Relaxed surfaces of RbNaLi6Si8O20 (C2/m)

Miller indices refer to the conventional cell with roughly a = 10.1 Å, b = 18.0 Å, c = 10.3 Å, beta = 107.1°. A slab's termination, or an adsorbate's site, needn't be the most stable one. Unless it was free, the lattice is the bulk crystal's, which may come from another functional.

A (130) slab (36 Li, 6 Na, 120 O, 6 Rb and 48 Si atoms), relaxed in r2SCAN+rVV10 with the first 92 atoms held:
216
Lattice="10.3086 0 0 4.4594 17.0872 0 0 0 31.187" pbc="T T F"
O 7.329 6.001 12.205
O 6.576 3.118 12.319
O 7.11 14.04 12.345
O 1.106 3.803 12.45
Si 7.33 12.406 12.389
O 9.681 14.811 12.377
O 13.535 12.392 12.537
O 8.815 11.919 12.562
O 5.225 7.343 13.027
O 7.693 16.533 12.986
O 2.207 8.459 13.055
O 14.507 16.356 13.096
O 4.206 3.41 13.545
O 8.926 3.883 13.52
O 6.327 11.999 13.633
O 8.06 0.99 13.705
O 10.631 1.762 13.738
Si 10.411 3.396 13.693
O 11.165 12.684 13.763
O 10.412 9.8 13.877
Si 12.678 12.282 13.928
Si 9.543 0.551 14.013
Li 7.408 2.765 13.967
Li 8.127 5.698 14.08
Si 11.898 9.429 14.237
Li 9.614 11.454 14.178
Li 10.457 14.535 14.226
Rb 2.973 5.861 14.342
O 5.693 9.568 14.29
Na 5.308 14.353 14.339
Si 5.945 7.951 14.384
O 12.901 10.724 14.424
Si 8.198 16.785 14.542
O 7.46 7.545 14.574
Li 8.894 8.904 14.681
O 3.49 1.285 14.849
Si 6.549 10.863 14.809
O 9.681 16.315 14.8
Li 6.641 0.495 14.874
Si 4.459 2.608 14.953
O 13.468 13.229 15.038
O 11.029 4.025 15.087
O 8.063 10.537 15.096
O 5.973 2.258 15.232
O 7.11 16.002 15.505
O 9.791 0.122 15.571
O 4.977 7.457 15.616
O 12.117 8.664 15.682
O 8.795 5.322 15.955
O 3.739 3.554 16.1
O 5.76 11.438 16.149
O 11.165 14.129 16.091
Si 10.309 4.971 16.234
O 11.278 6.294 16.338
Li 8.127 7.084 16.313
O 9.546 8.351 16.387
Si 12.678 13.803 16.378
Li 10.333 15.763 16.506
O 7.308 0.034 16.612
Si 11.029 7.881 16.645
Rb 1.486 1.719 16.845
Na 3.611 10.313 16.848
O 6.327 13.942 16.763
Si 13.282 16.715 16.803
O 13.535 15.098 16.897
Si 7.33 15.238 16.95
Li 8.771 10.131 16.961
Li 9.614 13.212 17.009
Li 6.641 1.882 17.107
Li 7.36 4.815 17.22
Si 5.225 7.028 17.174
Si 6.549 12.384 17.259
O 8.815 14.867 17.31
O 4.137 5.818 17.449
O 8.063 11.983 17.424
Si 4.357 4.184 17.494
O 6.708 6.589 17.482
O 10.562 4.169 17.642
O 12.901 12.668 17.554
O 5.842 3.697 17.667
O 4.721 8.311 18.091
O 6.712 16.208 18.132
O 9.543 0.237 18.159
O 11.534 8.134 18.201
O 5.693 12.275 18.65
O 10.412 12.748 18.625
O 3.354 3.777 18.737
O 9.546 9.856 18.81
O 12.117 10.627 18.842
Si 11.898 12.261 18.798
O 8.192 4.462 18.868
O 7.439 1.578 18.982
O 2.887 7.271 8.199
O 5.637 16.336 8.231
O 11.693 12.108 8.298
Li 10.26 10.744 8.35
O 9.442 3.702 8.588
O 11.146 9.148 8.588
O 3.279 10.007 8.563
O 9.091 0.632 8.661
Li 8.074 2.19 8.656
O 5.054 3.474 8.666
Na 3.979 5.439 8.775
Si 2.314 8.567 8.828
Si 12.937 11.399 8.882
Si 0.293 0.269 9.006
O 4.21 0.845 9.09
Si 10.821 3.255 9.126
Rb 6.014 13.94 9.054
O 1.106 1.803 9.162
Li 8.849 5.503 9.25
O 6.594 9.634 9.198
Li 10.969 13.692 9.156
O 10.318 15.63 9.267
O 8.236 7.325 9.481
O 8.859 11.167 9.471
Si 9.049 16.484 9.55
Li 12.026 17.04 9.463
Si 5.142 2.225 9.587
Li 9.829 8.404 9.591
O 6.58 1.531 9.866
O 1.508 4.262 9.894
Si 7.066 8.255 10.004
O 3.523 12.221 9.951
Si 7.567 10.616 10.155
O 5.781 7.389 10.521
O 2.497 8.525 10.515
O 7.982 15.801 10.54
O 4.822 16.996 10.679
O 11.749 13.551 10.882
O 9.667 5.22 10.99
O 6.701 11.767 10.987
O 4.335 2.51 11.065
O 7.74 9.289 11.215
Si 13.274 13.24 11.163
O 3.969 14.521 11.188
Si 11.195 4.953 11.288
Li 11.139 15.287 11.264
O 12.52 16.518 11.254
Li 8.891 6.862 11.439
O 10.315 8.185 11.456
Si 14.039 16.14 11.52
Na 2.166 1.381 11.647
O 4.863 5.103 11.644
O 1.783 6.238 11.708
Si 11.861 7.879 11.651
Rb 4.526 9.905 11.73
Li 7.285 1.296 11.768
Si 5.849 6.396 11.846
Li 8.068 4.313 11.927
Si 5.06 3.525 12.135
Li 10.315 12.987 12.12
Si 8.193 15.25 12.099
Li 9.48 9.763 12.174
Li 9.748 14.903 19.013
Si 9.708 4.055 19.052
Si 11.035 9.416 19.088
Li 8.912 11.68 19.067
Si 8.919 1.183 19.341
Li 6.7 3.267 19.26
Li 7.483 6.284 19.419
O 2.676 1.342 19.479
O 9.905 2.477 19.543
Na 2.293 6.199 19.54
Rb 4.393 14.761 19.457
Si 7.366 16.788 19.536
Li 5.877 0.717 19.748
Si 5.188 8.526 19.667
O 8.913 16.481 19.731
Si 3.573 2.626 19.899
O 6.708 8.148 19.933
Li 8.088 9.379 19.923
O 4.95 10.145 19.999
Si 5.954 11.427 20.024
O 11.487 15.378 19.972
O 10.433 5.069 20.122
O 5.101 2.359 20.197
O 12.527 12.9 20.2
O 7.478 11.115 20.305
O 4.097 7.671 20.508
O 11.245 8.866 20.647
O 8.987 0.19 20.666
O 6.422 16.141 20.672
Si 11.66 14.051 21.032
O 5.395 12.445 21.236
Si 12.161 16.412 21.183
O 2.951 3.318 21.293
O 8.188 6.048 21.321
Si 9.626 5.354 21.6
Si 10.178 8.183 21.637
Li 9.399 16.263 21.596
O 6.532 0.254 21.705
Li 7.202 7.626 21.724
O 10.368 13.5 21.716
Li 5.919 2.077 21.937
O 8.909 9.036 21.92
O 3.354 5.777 22.025
Li 8.258 10.974 22.031
O 12.633 15.033 21.989
Si 3.947 4.324 22.061
O 10.558 6.734 22.097
Rb 2.905 10.727 22.133
Si 4.166 7.31 22.181
Si 6.291 13.267 22.305
Na 10.789 2.141 22.412
Si 6.605 16.1 22.359
O 9.714 4.105 22.521
Li 6.694 5.389 22.531
O 5.677 6.947 22.526
O 5.326 3.878 22.599
O 5.64 14.66 22.624
O 8.082 15.518 22.599
Li 8.968 13.922 22.837
O 7.534 12.558 22.889
O 1.572 0.308 22.988
O 3.282 8.331 22.956

A (11-2) slab (36 Li, 6 Na, 120 O, 6 Rb and 48 Si atoms), relaxed in r2SCAN+rVV10 with the first 128 atoms held:
216
Lattice="10.3371 0 0 -1.9037 17.96 0 0 0 32.7996" pbc="T T F"
Si 1.813 12.529 12.338
O 3.117 13.512 12.482
O 3.747 5.331 12.621
Li 3.072 7.252 12.637
Si 7.121 12.314 12.579
O 0.517 13.526 12.577
O 8.18 13.58 12.56
O 9.17 5.116 12.741
O 2.284 9.114 12.726
Na 7.19 16.047 12.677
O 2.239 1.037 12.796
O 4.903 0.994 12.793
Li 8.39 7.02 12.843
O 7.69 8.922 12.818
Rb 2 16.127 12.76
O 7.503 1.08 12.899
Si 3.586 1.979 12.924
O 5.648 12.962 12.979
O 10.037 0.453 13.221
Si 8.979 1.726 13.176
Li 0.285 5.972 13.53
Li 5.233 6.096 13.481
O 4.77 7.947 13.493
O -0.229 7.752 13.713
O 1.858 11.59 13.686
Si 6.178 0.785 13.824
O 7.591 11.411 13.861
Si 1.18 0.534 13.958
Si 2.295 10.046 13.999
Si 7.635 9.795 14.132
O 4.318 17.129 14.096
O 3.705 2.828 14.243
O -0.286 16.95 14.271
Li 3.191 4.608 14.426
O 9.043 2.633 14.464
Li 8.58 4.484 14.475
O 3.776 10.127 14.736
Si 4.833 8.854 14.781
Si -0.111 8.601 15.032
O 6.261 15.578 14.977
O 6.123 1.658 15.139
Li 5.423 3.56 15.114
O 6.31 9.5 15.058
O 1.192 1.466 15.23
O 4.643 5.464 15.215
O 1.237 9.543 15.161
O 8.909 9.586 15.163
Rb -0.428 12.413 15.197
Li 0.403 3.328 15.319
O -0.271 5.249 15.335
Na 4.719 12.494 15.279
O 1.054 15.014 15.379
O 3.729 14.96 15.397
Si 4.788 16.226 15.377
O -1.545 15.028 15.474
Si -0.241 16.011 15.618
Li 7.715 2.484 15.82
O 7.156 4.319 15.839
Li 2.749 2.369 15.864
O 2.118 4.127 16.071
O 4.48 8.02 16.16
Si 7.302 15.045 16.152
Si 2.381 14.757 16.325
O 0.01 7.708 16.413
O 6.941 13.452 16.387
Si 4.57 6.403 16.475
Si -0.351 6.115 16.647
O 2.471 13.141 16.639
O 4.833 17.033 16.728
Li 6.106 0.832 16.936
Li 1.14 0.717 16.98
O -0.205 16.842 16.961
Si 7.192 5.149 17.181
O 8.496 6.132 17.325
Si 2.163 4.935 17.422
O 5.897 6.146 17.42
O 3.222 6.2 17.403
Na 2.232 8.667 17.521
O 7.222 15.911 17.465
Li 6.548 17.832 17.48
O 7.663 1.734 17.57
Rb 7.379 8.747 17.603
O 5.714 11.617 17.639
O 8.379 11.575 17.637
O 2.308 15.696 17.585
O 2.732 1.542 17.661
O 0.641 11.66 17.742
Li 1.528 17.601 17.686
O 0.69 5.582 17.823
Si 7.062 12.559 17.767
Si 2.118 12.306 18.019
O 3.176 11.033 18.064
O 10.149 0.567 18.336
Li -1.629 16.676 18.324
Li 3.76 16.552 18.374
O 7.237 4.211 18.529
O 5.15 0.372 18.557
O 2.633 4.031 18.704
Si -0.684 11.365 18.667
Si 7.675 2.666 18.842
Si 4.656 11.114 18.801
O -0.64 9.749 18.939
Si 2.677 2.415 18.976
O 5.093 9.57 19.114
O 7.181 13.409 19.086
O 2.181 13.213 19.307
Li 1.718 15.065 19.318
Li 6.666 15.188 19.269
Si -0.125 1.474 19.624
O 9.155 2.747 19.579
O 1.303 8.198 19.82
Si 5.268 1.221 19.875
O 1.352 2.12 19.901
O 3.951 2.206 20.006
O 6.616 2.163 20.004
Rb 4.951 5.033 20.04
O -0.739 12.239 19.982
Li -1.439 14.14 19.957
Na -0.238 5.114 20.122
O 4.667 12.046 20.073
O 8.118 16.044 20.058
O 6.434 7.634 20.223
O 9.108 7.58 20.24
Si -0.17 8.846 20.221
Li 3.879 13.908 20.162
O 3.204 15.829 20.178
O 3.834 7.648 20.318
Si 5.138 8.631 20.461
O 0.147 8.628 7.969
O 5.375 8.457 8.105
O 0.991 6.364 9.118
Si 1.158 7.954 9.099
Si -0.883 9.249 9.133
Si 6.448 7.862 9.23
O 2.755 8.311 9.185
O 6.626 6.271 9.306
O 7.942 8.536 9.314
Si 4.282 8.98 9.271
O -1.093 10.779 9.3
O 4.045 10.488 9.611
Li 0.232 11.999 9.941
Li 3.272 12.224 9.858
Li 8.206 12.276 9.861
O 2.815 4.865 10.156
O 0.214 8.655 10.31
Li 5.478 11.531 10.343
O -0.807 13.393 10.29
Rb 6.45 1.671 10.374
O 5.37 8.347 10.43
O 7.933 4.35 10.521
Si 1.374 5.546 10.491
O 4.704 13.112 10.461
O 0.293 4.31 10.599
O 5.371 4.381 10.662
Si 6.667 5.382 10.704
Na 1.203 2.075 10.96
O 1.785 11.705 10.962
Li 2.523 10.048 11.068
Li 7.943 9.887 11.234
O 7.103 11.46 11.218
Si 3.871 4.443 11.321
O 3.498 2.838 11.532
Si 9.247 4.172 11.484
Si -0.817 14.16 11.698
O 9.337 2.545 11.786
O 1.381 6.475 11.77
O -0.858 15.726 11.768
Si 4.661 13.861 11.883
O 6.708 6.298 11.997
O 5.017 15.385 11.966
Li 6.055 8.067 12.206
Li 0.709 8.169 12.166
Li 6.242 12.991 20.634
Li 0.896 13.093 20.593
O 1.934 5.775 20.834
O 0.243 14.863 20.803
Si 2.291 7.3 20.916
O 9.855 0.656 21.014
O 7.809 5.434 21.032
O 5.57 14.685 21.029
Si 7.768 7 21.102
O 5.356 0.362 21.268
Si 8.041 16.988 21.316
Si 3.08 16.718 21.478
O -0.151 9.7 21.581
Li -0.992 11.273 21.565
Li 4.428 11.112 21.731
Na 7.651 1.125 21.84
O 5.166 9.455 21.838
Si 0.284 15.778 22.095
O 1.58 16.779 22.138
O 6.658 16.851 22.201
O 2.247 8.048 22.339
Si 5.577 15.614 22.309
O -0.982 16.81 22.279
Rb 2.405 1.529 22.425
O 1.581 12.813 22.369
O 7.758 7.767 22.51
Li 1.473 9.629 22.457
O 6.737 12.505 22.489
O 4.136 16.296 22.644
Li 3.679 8.936 22.941
Li 9.082 8.884 22.938
Li 6.719 9.161 22.858
O 2.906 10.672 23.188
O 8.044 10.381 23.5
Si 2.669 12.181 23.529
O -0.991 12.624 23.485
O 0.325 14.889 23.493
O 4.196 12.849 23.615
Si 0.503 13.298 23.57
Si 7.834 11.911 23.667
Si 5.793 13.206 23.7
O 5.96 14.796 23.682
O 1.576 12.704 24.695
O 6.804 12.532 24.831

A (11-2) slab (60 Li, 10 Na, 200 O, 10 Rb and 80 Si atoms), relaxed in r2SCAN+rVV10 with the first 128 atoms held:
360
Lattice="10.3371 0 0 -1.9037 17.96 0 0 0 42.4862" pbc="T T F"
Si 7.192 5.149 17.181
O 8.496 6.132 17.325
Si 2.163 4.935 17.422
O 5.897 6.146 17.42
O 3.222 6.2 17.403
Na 2.232 8.667 17.521
O 7.222 15.911 17.465
Li 6.548 17.832 17.48
O 7.663 1.734 17.57
Rb 7.379 8.747 17.603
O 5.714 11.617 17.639
O 8.379 11.575 17.637
O 2.308 15.696 17.585
O 2.732 1.542 17.661
O 0.641 11.66 17.742
Li 1.528 17.601 17.686
O 0.69 5.582 17.823
Si 7.062 12.559 17.767
Si 2.118 12.306 18.019
O 3.176 11.033 18.064
O 10.149 0.567 18.336
Li -1.629 16.676 18.324
Li 3.76 16.552 18.374
O 7.237 4.211 18.529
O 5.15 0.372 18.557
O 2.633 4.031 18.704
Si -0.684 11.365 18.667
Si 7.675 2.666 18.842
Si 4.656 11.114 18.801
O -0.64 9.749 18.939
Si 2.677 2.415 18.976
O 5.093 9.57 19.114
O 7.181 13.409 19.086
O 2.181 13.213 19.307
Li 1.718 15.065 19.318
Li 6.666 15.188 19.269
Si -0.125 1.474 19.624
O 9.155 2.747 19.579
O 1.303 8.198 19.82
Si 5.268 1.221 19.875
O 1.352 2.12 19.901
O 3.951 2.206 20.006
O 6.616 2.163 20.004
Rb 4.951 5.033 20.04
O -0.739 12.239 19.982
Li -1.439 14.14 19.957
Na -0.238 5.114 20.122
O 4.667 12.046 20.073
O 8.118 16.044 20.058
O 6.434 7.634 20.223
O 9.108 7.58 20.24
Si -0.17 8.846 20.221
Li 3.879 13.908 20.162
O 3.204 15.829 20.178
O 3.834 7.648 20.318
Si 5.138 8.631 20.461
Li 6.224 12.949 20.707
Li 0.853 13.064 20.663
O 0.294 14.899 20.682
O 5.594 14.707 20.915
O 9.86 0.64 21.004
Si 2.344 7.665 20.996
O 1.983 6.072 21.23
Si 7.76 7.377 21.168
O 5.389 0.328 21.256
Si 8.045 16.983 21.318
O 7.85 5.761 21.482
Si 3.124 16.695 21.491
O -0.125 9.654 21.572
O 5.174 9.462 21.804
Li 4.616 11.297 21.823
Li -0.756 11.412 21.779
Si 0.331 15.729 22.025
O 1.635 16.713 22.169
O 6.698 16.78 22.246
O 2.264 8.532 22.308
Li 1.59 10.452 22.324
Si 5.639 15.515 22.266
O -0.965 16.726 22.264
Na 7.611 1.287 22.364
Rb 2.421 1.367 22.446
O 7.687 8.317 22.428
O 0.802 12.314 22.413
O 0.756 4.238 22.482
O 3.421 4.195 22.48
Li 6.907 10.221 22.529
O 6.208 12.122 22.504
O 6.02 4.281 22.585
Si 2.104 5.179 22.611
O 4.166 16.163 22.666
O 8.555 3.653 22.907
Si 7.497 4.926 22.862
Li 9.14 9.173 23.217
Li 3.751 9.296 23.168
O 3.288 11.147 23.179
O 8.625 10.952 23.4
O 0.376 14.791 23.372
Si 4.695 3.985 23.51
O 6.109 14.612 23.547
Si -0.302 3.734 23.644
Si 0.813 13.246 23.685
O 4.739 2.369 23.782
Si 6.153 12.995 23.819
O 2.223 6.029 23.929
O 0.135 2.19 23.957
Li 1.708 7.808 24.112
O 7.56 5.834 24.15
Li 7.097 7.685 24.162
O 2.293 13.327 24.422
Si 3.351 12.055 24.467
O 6.682 0.818 24.663
Si 8.744 11.801 24.719
O 4.828 12.7 24.744
O 4.64 4.859 24.825
Li 3.941 6.76 24.8
O -0.246 12.743 24.847
O 7.427 12.786 24.85
O -0.291 4.666 24.916
O 3.161 8.664 24.902
Rb 8.427 15.613 24.883
Li 9.258 6.528 25.006
O 8.584 8.449 25.022
Na 3.237 15.694 24.966
O 4.15 0.201 25.083
O 1.476 0.254 25.066
Si 5.209 1.466 25.064
O 9.213 0.268 25.161
Si 0.18 1.251 25.305
O 0.091 8.595 7.983
O 5.305 8.46 8.09
O 1 6.306 9.108
Si 1.11 7.902 9.101
Si 6.376 7.846 9.206
O 2.692 8.32 9.172
Si -0.937 9.195 9.162
O 6.569 6.255 9.262
O 7.869 8.525 9.279
Si 4.217 8.985 9.262
O -1.125 10.726 9.392
O 3.987 10.506 9.583
Li 3.202 12.276 9.724
Li 8.148 12.273 9.781
Li 0.16 12.03 9.966
O 2.799 4.745 10.138
O 0.14 8.551 10.319
Li 5.375 11.61 10.327
O -0.916 13.431 10.256
Rb 6.511 1.601 10.412
O 5.298 8.331 10.411
O 4.568 13.201 10.396
O 7.932 4.325 10.454
Si 1.375 5.462 10.474
O 0.28 4.236 10.584
O 5.375 4.305 10.575
Si 6.646 5.336 10.641
O 1.777 11.903 10.891
Na 1.205 2.037 11.039
Li 2.453 10.192 10.968
O 7.029 11.595 11.134
Li 7.839 9.989 11.154
Si 3.894 4.343 11.278
Si 9.218 4.114 11.45
O 3.553 2.751 11.555
Si -0.901 14.19 11.661
O 9.274 2.496 11.797
O 1.405 6.389 11.757
Si 4.59 13.941 11.817
O -0.922 15.755 11.756
O 6.677 6.243 11.94
O 5.032 15.439 11.921
Li 0.71 8.09 12.12
Li 5.987 8.001 12.173
Si 1.785 12.696 12.296
Li 3.108 7.163 12.522
O 2.239 9.157 12.521
Si 7.04 12.411 12.524
O 0.424 13.545 12.53
O 3.06 13.677 12.493
O 3.81 5.238 12.571
O 8.113 13.619 12.566
Na 7.174 15.908 12.644
Rb 1.851 16.174 12.556
O 9.139 5.072 12.694
Li 8.379 6.985 12.714
O 7.587 8.923 12.682
O 4.954 0.96 12.802
O 2.273 1.04 12.852
O 5.541 12.955 12.875
O 7.526 0.987 12.951
Si 3.648 1.933 12.982
O 10.091 0.483 13.237
Si 8.977 1.685 13.222
Li 0.244 5.898 13.528
Li 5.242 6.015 13.471
O 4.693 7.843 13.48
O 1.874 11.611 13.546
O -0.294 7.672 13.637
O 7.506 11.386 13.737
Si 2.243 10.055 13.84
Si 6.191 0.729 13.884
Si 1.205 0.528 14.019
Si 7.547 9.787 14.027
O 4.212 17.114 14.205
O 3.749 2.81 14.278
Li 3.208 4.579 14.443
O -0.196 17.003 14.378
O 9.03 2.639 14.471
Li 8.566 4.473 14.476
O 3.694 10.052 14.627
Si 4.762 8.807 14.734
Si -0.175 8.569 14.932
O 6.246 9.449 14.959
O 1.151 9.534 14.961
O 8.83 9.531 15.036
O 6.264 15.582 14.998
O 6.144 1.672 15.15
Rb -0.479 12.434 15.101
Na 4.615 12.66 15.058
Li 5.44 3.535 15.15
O 4.649 5.448 15.217
O 1.182 1.506 15.258
O -0.281 5.233 15.33
Li 0.391 3.312 15.361
O 1.066 14.998 15.392
Si 4.789 16.193 15.418
O 3.763 14.908 15.454
O -1.529 15.047 15.487
Si -0.213 16.001 15.665
Li 7.716 2.485 15.839
O 7.159 4.325 15.835
Li 2.747 2.369 15.894
O 2.12 4.136 16.065
O 4.454 8.008 16.142
Si 7.314 15.046 16.154
O -0.009 7.707 16.334
Si 2.387 14.742 16.336
O 6.969 13.449 16.385
Si 4.568 6.397 16.473
Si -0.354 6.114 16.637
O 2.459 13.125 16.637
O 4.845 17.014 16.768
Li 6.115 0.805 16.947
Li 1.148 0.693 16.997
O -0.191 16.817 17.022
Li 1.257 5.595 25.54
Li 6.224 5.707 25.489
O 5.66 7.543 25.464
O 0.623 7.347 25.719
Si 7.726 0.286 25.849
O 3.01 11.236 25.849
Si 2.804 0.004 26.013
Si 3.082 9.618 26.15
O 8.837 10.911 26.101
O 5.478 16.654 26.152
Si 8.491 9.314 26.333
O 1.015 16.353 26.344
O 5.252 2.264 26.421
Li -0.344 3.916 26.647
Li 4.625 4.032 26.592
O 0.213 2.076 26.652
Si 5.682 8.359 26.821
O 6.998 9.313 26.999
O 1.705 9.453 27.033
Li 6.981 3.088 27.125
Si 0.68 8.167 27.069
O 4.403 9.363 27.094
O 7.653 1.168 27.157
O 6.19 4.895 27.228
O 2.724 0.952 27.269
Li 1.932 2.866 27.336
O 1.228 4.728 27.336
Na 0.854 11.7 27.428
Rb 5.947 11.927 27.386
O -0.795 8.778 27.488
O 4.317 14.827 27.525
O 6.976 14.83 27.451
O -0.778 14.912 27.527
Si 5.644 15.791 27.555
Si 0.706 15.554 27.752
O 1.774 14.309 27.86
Li 4.164 1.821 28.043
Li 9.144 1.928 28.01
O 8.68 3.761 28.015
O 5.665 7.357 28.108
O 3.623 3.591 28.209
O 1.257 7.246 28.281
Si 6.168 5.872 28.468
Si 8.259 14.573 28.459
Si 1.182 5.671 28.602
Si 3.226 14.305 28.646
O 8.3 12.974 28.749
O 5.763 16.689 28.85
O 3.595 12.75 28.94
Li 2.131 0.385 29.015
Li 7.129 0.502 28.958
O 0.775 16.517 29.006
O 7.618 5.918 29.25
Si 8.732 4.716 29.264
Si 3.724 4.467 29.504
O -0.154 5.414 29.535
O 5.099 5.361 29.634
O -0.073 11.406 29.611
O 2.418 5.441 29.684
O 8.57 1.329 29.793
Na 8.632 8.452 29.842
O 8.218 15.437 29.804
Li 7.427 17.375 29.772
O 3.562 1.162 29.915
Rb 3.618 8.187 29.93
O 7.693 10.742 29.92
O 2.408 10.683 29.993
O 5.045 10.816 29.956
Si 8.766 11.949 29.963
O 3.23 15.204 29.966
Li 2.361 17.198 29.964
Si 3.684 11.664 30.19
Li -0.518 16.359 30.313
Li 4.759 16.27 30.366
O 0.696 0.158 30.546
O 0.436 8.921 30.565
O 5.968 0.012 30.729
O 8.436 3.905 30.689
O 6.391 8.606 30.73
Si 0.878 10.419 30.67
Si 6.369 10.171 30.825
O 3.82 3.65 30.932
Si 8.491 2.286 31.036
Si 3.478 2.058 31.208
Li 7.967 14.372 31.332
Na 6.168 4.364 31.448
O 8.777 12.766 31.352
Li 3.016 14.168 31.518
O 3.692 12.457 31.595
Si 0.726 1.065 31.846
O 1.998 2.096 31.911
O 7.093 2.165 31.902
Si 5.998 0.938 32.013
O 9.777 2.076 32.032
Rb 0.862 4.799 32.074
O 0.901 11.16 32.09
O 0.17 16.029 32.075
O 6.384 10.93 32.23
Li 0.094 12.75 32.159
O 5.328 15.809 32.168
O 4.574 1.656 32.348
Li 5.308 12.33 32.52
Li 7.658 12.088 32.705
Li 2.267 12.084 32.762
O 1.481 13.855 32.904
O 6.594 13.634 33.094
O 0.804 0.146 33.224
Si 1.252 15.375 33.224
O 7.937 15.836 33.207
Si 6.406 15.166 33.324
O 2.777 16.041 33.314
Si -0.908 16.515 33.28
O 6.372 0.095 33.378
Si 4.359 16.458 33.385
O 0.164 15.901 34.396
O 5.377 15.765 34.503
